Relaxed structures from a DFT study of an As vacancy near the interface of Al2O3 on cation-terminated In0.5Ga0.5As(001)

They can include metastable forms and reference structures, such as a clean host or a free molecule. Learned potentials proposed many of the starting structures, and made any amorphous part.

A periodic cell (Al116As95Ga56H4In56O196, charge -1), relaxed in HSE06:
523
Lattice="11.849 11.7451 0 -11.849 11.7451 0 0.4268 0.5867 31.418" pbc="T T T"
In -5.32 5.661 0.021
Ga -2.755 3.179 0.09
O -3.974 10.587 0.138
O 7.894 10.602 0.133
In 0.571 11.84 0.137
In -11.426 11.86 0.104
Ga -2.772 14.861 0.052
In -5.334 17.424 0.061
Ga 2.672 3.295 0.235
Ga 2.703 15.072 0.243
In -0.392 6.651 0.275
In -0.471 18.385 0.301
In -5.712 11.795 0.465
In 6.149 11.756 0.524
Ga -8.965 9.178 0.845
Ga -2.866 9.279 0.848
Ga 8.95 9.281 0.905
Ga 3.104 9.185 0.956
As 4.402 4.725 1.517
As 4.371 16.575 1.49
As -1.567 4.754 1.65
As 7.597 13.641 1.611
As -1.562 16.403 1.626
As -4.192 13.539 1.65
As -4.297 7.47 1.759
As 1.613 7.493 1.815
As 7.521 7.483 1.841
As -10.179 13.403 1.831
As 1.793 13.4 1.849
As -1.268 10.768 1.882
As 1.489 19.266 1.852
As -7.431 10.623 2.003
As 10.351 10.866 2.079
As 4.704 10.485 2.264
In 5.879 15.079 3.042
In 0.063 3.255 3.103
In 0.098 14.931 3.095
In -5.907 14.995 3.074
Ga 3.155 6.096 3.187
Ga -2.804 12.106 3.217
Ga -2.927 17.758 3.2
Ga 3.078 17.871 3.185
Ga -2.932 6.089 3.263
In -5.844 8.967 3.272
In 0.149 9.123 3.311
In -0.005 20.902 3.339
Ga -8.856 12.072 3.405
Ga 3.149 12.053 3.394
Ga 8.739 12.281 3.417
In 6.482 8.957 3.865
As 1.721 4.639 4.622
As -4.197 10.532 4.615
As 1.717 16.361 4.614
As -1.523 1.924 4.713
As -4.305 4.63 4.68
As -7.504 7.608 4.727
As -1.504 7.597 4.669
As 4.394 7.59 4.732
As -7.39 13.533 4.707
As 4.555 13.548 4.717
As -1.501 13.574 4.699
As -4.315 16.347 4.687
As -1.548 19.238 4.653
As -10.189 10.538 4.799
As 1.76 10.537 4.787
In 6.646 12.043 5.474
Ga 8.618 8.831 5.902
In -0.051 0.274 6.129
In -5.844 6.145 6.14
In 0.158 6.16 6.1
Ga -2.857 9.082 6.133
In -5.809 11.979 6.111
In 0.097 12.042 6.123
Ga 3.097 14.952 6.138
In 0.114 17.831 6.105
Ga 3.005 3.171 6.16
Ga -2.869 3.289 6.228
In 5.92 6.037 6.179
Ga -8.827 9.078 6.226
Ga 3.153 9.109 6.246
Ga -2.909 14.948 6.172
As 10.098 10.446 7.391
As 4.702 10.686 7.357
As 7.613 13.448 7.547
As 1.613 1.698 7.605
As -1.464 4.753 7.627
As -4.248 7.632 7.605
As 1.716 7.621 7.63
As -7.424 10.557 7.628
As -1.495 10.556 7.598
As -4.245 13.442 7.631
As 1.727 13.479 7.595
As -1.495 16.393 7.613
As 4.407 16.443 7.619
As 1.637 19.332 7.628
As 4.35 4.599 7.665
As -4.321 19.226 7.661
Ga 3.203 11.982 8.932
In -0.077 20.825 8.944
In 5.974 9.112 9.005
Ga 8.952 11.967 9.007
In 6.013 14.922 9.016
In 0.067 3.204 9.086
Ga 3.037 6.131 9.099
Ga -2.857 6.183 9.076
In -5.847 9.078 9.093
In 0.091 9.079 9.068
Ga -8.844 12.001 9.073
Ga -2.862 11.989 9.092
In -5.853 14.905 9.095
In 0.105 14.915 9.072
Ga -2.871 17.835 9.09
Ga 3.034 17.884 9.086
As -4.232 4.672 10.498
As 4.437 7.597 10.529
As 7.605 10.509 10.524
As 1.744 10.563 10.456
As 10.325 13.436 10.519
As 4.435 13.477 10.515
As 1.663 16.427 10.546
As -1.525 19.328 10.546
As 1.575 22.254 10.464
As 1.652 4.687 10.561
As -1.492 7.617 10.57
As -4.237 10.526 10.566
As -7.468 13.459 10.559
As -1.486 13.453 10.563
As -4.243 16.385 10.557
As 4.416 19.325 10.555
Ga 3.018 9.045 11.938
Ga 2.961 20.785 11.925
Ga 3.023 3.221 11.994
In 6.046 6.15 12.031
Ga -2.879 9.047 12.029
Ga 8.945 9.035 12.005
In -5.817 12.032 12.007
In 0.145 11.981 12.002
In 6.061 12.034 11.976
In 11.92 11.991 12.022
Ga -2.856 14.946 12.012
Ga 3.049 14.955 11.964
Ga 8.982 14.956 11.969
In 0.087 17.891 12.044
In 6.052 17.873 12.027
In 0.088 6.148 12.068
As -7.484 10.501 13.331
As 4.408 10.514 13.338
As 1.638 1.796 13.465
As -1.498 4.639 13.515
As 4.42 4.663 13.466
As 1.673 7.647 13.53
As -1.5 10.501 13.467
As 10.308 10.488 13.474
As -4.23 13.53 13.482
As 1.67 13.548 13.461
As 7.624 13.541 13.465
As -1.486 16.392 13.523
As 4.424 16.398 13.461
As 1.655 19.38 13.532
As -4.202 7.572 13.553
As -4.202 19.319 13.562
Ga -8.786 12.011 14.753
Ga 3.088 12.012 14.751
Ga 3.058 6.122 14.925
In -5.876 9.13 14.851
In 5.988 9.138 14.868
Ga -2.849 12.025 14.878
Ga 8.985 12.032 14.88
Ga 3.057 17.86 14.918
In -0.03 9.001 15.035
In -5.875 14.945 14.979
In 5.978 14.939 14.976
In -0.044 20.747 15.033
In 0.078 3.221 15.066
Ga -2.83 6.059 15.053
In 0.094 14.965 15.059
Ga -2.827 17.807 15.057
As -10.263 10.704 16.22
As 1.603 10.706 16.213
As -4.404 10.751 16.284
As 7.448 10.76 16.302
As -7.336 13.225 16.322
As 4.522 13.228 16.331
As 4.505 7.572 16.37
As 4.5 19.314 16.365
As 1.76 4.7 16.475
As -1.474 13.35 16.468
As 10.366 13.348 16.476
As -4.211 16.286 16.519
As 7.636 16.286 16.519
As 1.766 16.444 16.476
As -1.451 7.444 16.657
As -1.454 19.19 16.664
Ga 2.903 9.057 17.411
Ga 2.897 20.8 17.407
Ga -3.093 9.104 17.481
Ga 8.761 9.111 17.493
Ga -8.771 14.657 17.633
Ga 3.084 14.659 17.636
In -5.439 6.447 17.79
In -5.433 18.195 17.792
In 0.409 0.516 18.009
In 0.421 12.262 17.994
Ga -2.977 14.566 17.993
Ga 8.868 14.568 18
O 1.542 8.001 18.167
O 1.539 19.743 18.166
In 0.501 6.193 18.292
In -5.752 12.139 18.269
In 6.099 12.141 18.279
In 0.498 17.936 18.29
O -4.463 8.156 18.386
O 7.389 8.159 18.392
O 1.628 2.131 18.591
O 1.633 13.877 18.592
O -3.993 13.237 18.922
O 7.854 13.242 18.934
O -7.505 15.082 18.95
H -2.212 3.711 19.021
O 4.346 15.084 18.956
H -2.208 15.449 19.018
O -9.001 10.012 19.091
O 2.848 10.017 19.094
O -3.073 10.152 19.105
O 8.775 10.156 19.118
O 3.394 6.024 19.522
O 3.393 17.771 19.526
Al 1.388 8.986 19.6
O -7.481 12.45 19.6
O 4.372 12.452 19.608
Al 1.386 20.728 19.599
Al -4.602 9.295 19.75
O -6.09 10.259 19.67
O 5.759 10.258 19.678
O 0.744 4.634 19.763
Al 4.599 4.84 19.796
Al 7.247 9.295 19.758
O 0.74 16.377 19.76
Al 4.597 16.587 19.801
O -5.762 17.58 19.786
O 6.085 17.582 19.787
O -0.302 9.354 19.857
O -0.182 11.779 19.914
O 11.659 11.784 19.932
O -0.301 21.101 19.861
Al 1.182 2.969 20.077
Al -1.632 10.639 20.116
Al 10.217 10.641 20.13
Al -7.777 10.792 20.144
Al 4.073 10.793 20.149
Al 1.182 14.714 20.078
O -0.03 6.97 20.468
O -0.031 18.714 20.467
Al -7.438 13.997 20.578
Al 4.409 14 20.585
Al -3.802 13.226 20.744
O -0.348 2.51 20.832
Al 8.043 13.23 20.756
O -0.344 14.25 20.84
O -5.538 13.96 20.896
O 6.309 13.966 20.909
Al 3.13 6.816 21.003
O 2.305 8.327 20.96
Al 3.128 18.561 21.009
O 2.301 20.07 20.96
O 2.632 2.94 21.094
O -2.241 12.235 21.102
O 9.602 12.237 21.12
O 2.63 14.688 21.097
Al 0.488 5.524 21.246
O -4.623 8.212 21.19
O 7.228 8.208 21.194
Al 0.488 17.268 21.243
Al -0.804 8.35 21.341
Al -0.802 20.091 21.344
Al -5.62 6.716 21.355
Al 6.232 6.711 21.357
O -2.229 9.538 21.398
O -7.061 15.772 21.38
O 4.784 15.776 21.387
O -2.225 21.274 21.403
O -3.239 14.842 21.499
O 8.606 14.849 21.506
Al -0.382 12.578 21.6
Al 11.456 12.592 21.624
O -8.625 10.631 21.799
O 3.224 10.634 21.802
O -4.46 11.943 21.924
O 7.381 11.946 21.934
Al -5.099 15.434 21.907
Al 6.748 15.441 21.919
Al -1.516 3.291 21.952
O 2.152 5.668 21.994
O 4.587 6.933 21.985
Al -1.514 15.031 21.959
O 2.149 17.41 21.993
O 4.586 18.68 21.989
O -0.855 4.918 22.239
O -7.501 12.946 22.173
O 4.345 12.952 22.179
O -0.854 16.661 22.233
Al 3.102 4.089 22.441
O -10.568 12.675 22.389
O 1.281 12.68 22.387
Al 3.1 15.837 22.445
O -4.875 17.184 22.351
O 6.965 17.193 22.357
O -1.918 7.399 22.469
Al -3.32 8.557 22.488
O 0.379 9.047 22.531
Al 2.195 9.259 22.476
O -1.912 19.138 22.479
Al -3.316 20.295 22.492
O 0.375 20.794 22.536
Al 2.191 21.005 22.474
Al -5.822 12.84 22.613
Al 6.023 12.848 22.622
Al -2.819 11.495 22.795
Al 9.017 11.502 22.81
Al -8.94 12.121 22.818
Al 2.907 12.124 22.82
O -0.934 11.435 22.99
O 10.902 11.438 23.014
O -0.805 2.329 23.262
O -0.806 14.098 23.288
O -5.275 14.439 23.351
O 6.566 14.448 23.366
Al -1.535 6.043 23.494
Al -1.524 17.777 23.498
O 1.638 3.752 23.61
O 2.922 8.111 23.638
O 1.645 15.498 23.622
O 2.917 19.852 23.635
O 4.189 4.767 23.697
O -3.256 9.966 23.655
O 8.587 9.963 23.657
O 4.19 16.515 23.704
Al 1.07 2.065 23.793
Al 3.835 6.569 23.8
O -4.213 7.699 23.831
Al -0.003 10.229 23.81
Al 1.058 13.816 23.79
Al 3.842 18.317 23.814
O -4.21 19.431 23.834
Al -0.009 21.972 23.818
Al -4.541 6 24.043
O -2.946 12.892 23.955
O 8.881 12.911 23.962
Al -4.513 17.724 24.035
O 1.826 10.33 24.07
O 1.824 22.08 24.067
O -2.867 5.193 24.244
O -2.852 16.919 24.25
O -0.065 6.373 24.446
O -5.623 12.21 24.381
O 6.212 12.216 24.389
O -9.015 13.041 24.359
O 2.83 13.034 24.363
O -0.061 18.105 24.456
Al -4.452 13.516 24.58
Al 7.376 13.526 24.606
Al 1.212 5.116 24.724
O 5.296 6.816 24.745
Al 1.222 16.856 24.744
O 5.309 18.576 24.747
Al -1.508 13.45 24.938
Al 10.344 13.442 24.918
Al 8.209 8.948 25.091
Al -3.641 8.955 25.091
Al 2.433 8.979 25.104
Al 2.431 20.729 25.095
O 0.273 1.462 25.241
O 2.653 5.952 25.243
O -0.789 9.575 25.237
O 0.273 13.202 25.242
O -5.019 16.55 25.247
O 6.827 16.546 25.245
O -0.79 21.316 25.249
Al 5.065 16.417 25.254
Al -6.784 16.45 25.252
O 2.664 17.695 25.263
O -5.46 9.565 25.406
O 6.384 9.556 25.39
O -2.342 7.582 25.553
O -2.342 19.322 25.558
Al -3.284 4.16 25.717
Al -0.416 7.786 25.712
Al -3.283 15.9 25.741
Al -0.417 19.522 25.715
O -1.582 3.378 25.791
O -1.574 15.122 25.837
Al -6.425 8.181 25.907
Al 5.425 8.171 25.892
Al 6.113 11.237 25.871
Al -5.721 11.251 25.874
Al -8.123 13.242 25.889
Al 3.732 13.22 25.887
O -3.962 14.268 26.028
O -7.212 14.82 25.974
O 4.654 14.789 25.971
O 7.869 14.281 26.064
O 1.274 8.337 26.232
O 3.756 8.758 26.226
O 1.275 20.067 26.213
O 3.753 20.526 26.216
O 1.056 4.325 26.308
O -2.061 12.267 26.314
O 9.778 12.264 26.291
O 1.071 16.06 26.328
O 4.608 11.818 26.543
O -7.221 11.855 26.547
O -3.219 9.718 26.682
O 8.62 9.72 26.681
Al -1.526 10.523 26.698
Al 10.315 10.524 26.707
Al 0.787 12.8 26.839
Al 0.766 1.072 26.852
O 4.539 5.402 26.912
O 4.556 17.118 26.915
Al 2.639 5.127 27.014
Al 2.647 16.869 27.04
Al -0.402 3.687 27.098
O -0.686 6.589 27.06
Al -2.45 6.679 27.06
O -5.25 7.487 27.086
O 6.579 7.5 27.098
O 0.298 11.184 27.072
O 2.434 13.247 27.125
O -9.426 13.251 27.125
Al -0.38 15.413 27.126
O -0.687 18.331 27.072
Al -2.45 18.421 27.068
O 0.265 22.949 27.091
O -4.852 12.067 27.233
O 6.976 12.073 27.221
O -3.106 5.071 27.254
O -3.137 16.831 27.268
Al 8.486 13.046 27.379
Al -3.357 13.077 27.406
Al 2.643 8.113 27.62
Al 2.617 19.862 27.6
Al -6.991 15.449 27.743
Al 4.879 15.417 27.743
O -0.275 2.092 27.879
O -0.247 13.806 27.894
O 1.949 6.474 27.981
Al -4.193 8.87 28.03
Al 7.649 8.87 28.025
O 1.935 18.219 27.997
Al 5.623 18.095 28.13
O 3.11 3.835 28.209
Al 5.6 6.375 28.152
O -0.985 9.469 28.202
O 3.132 15.567 28.218
O -1.015 21.231 28.23
O -5.767 9.712 28.444
O 6.071 9.748 28.423
Al 5.443 12.108 28.377
Al -6.399 12.157 28.363
O 4.183 19.324 28.396
Al 0.29 6.227 28.452
O -2.963 7.495 28.47
O 4.189 7.594 28.45
O 4.936 13.843 28.471
O -6.92 13.877 28.474
O 8.823 14.445 28.532
O -3.223 14.464 28.529
O -5.617 16.42 28.506
O 6.288 16.374 28.472
Al 0.276 17.971 28.475
O -2.968 19.248 28.465
Al 0.435 10.388 28.604
Al 0.371 22.191 28.647
O -0.071 4.517 28.688
O 2.021 9.528 28.744
Al -3.884 16.027 28.74
Al 8.031 15.993 28.722
O -0.064 16.251 28.71
O 1.972 21.304 28.686
O 9.242 12.091 28.839
Al -8.749 13.723 28.764
Al 3.111 13.702 28.765
O -2.539 12.131 28.886
O -8.102 11.928 29.146
O 3.734 11.902 29.15
Al 10.568 13.19 29.238
Al -1.103 13.054 29.288
Al -6.648 8.581 29.425
Al 5.243 8.603 29.442
Al -1.828 8.503 29.451
O 8.441 9.537 29.506
O -3.362 9.561 29.483
Al -1.857 20.256 29.474
O -0.368 7.22 29.679
O -0.408 18.957 29.699
O -5.664 7.128 29.751
O 6.221 7.155 29.766
Al -8.812 10.509 29.757
Al 3.082 10.486 29.836
Al -3.735 11.209 29.793
Al 8.083 11.19 29.802
O 0.036 11.705 29.764
O 11.739 11.795 29.759
O -5.304 12.049 29.839
O 1.729 2.134 29.914
O 6.519 12.037 29.873
O 1.744 13.867 29.921
Al 0.657 3.543 30.019
Al 0.667 15.275 30.042
O -3.515 4.8 30.424
O -3.537 16.534 30.454
O -0.953 2.712 30.566
O -7.678 9.395 30.575
O 4.273 9.414 30.63
O -0.932 14.398 30.552
H -7.711 14.96 30.69
H 4.17 15.012 30.685
O 1.511 4.644 31.07
O 1.518 16.374 31.089
O -1.389 8.815 31.176
O -9.722 10.809 31.234
O -1.412 20.588 31.204
O 2.312 10.824 31.374
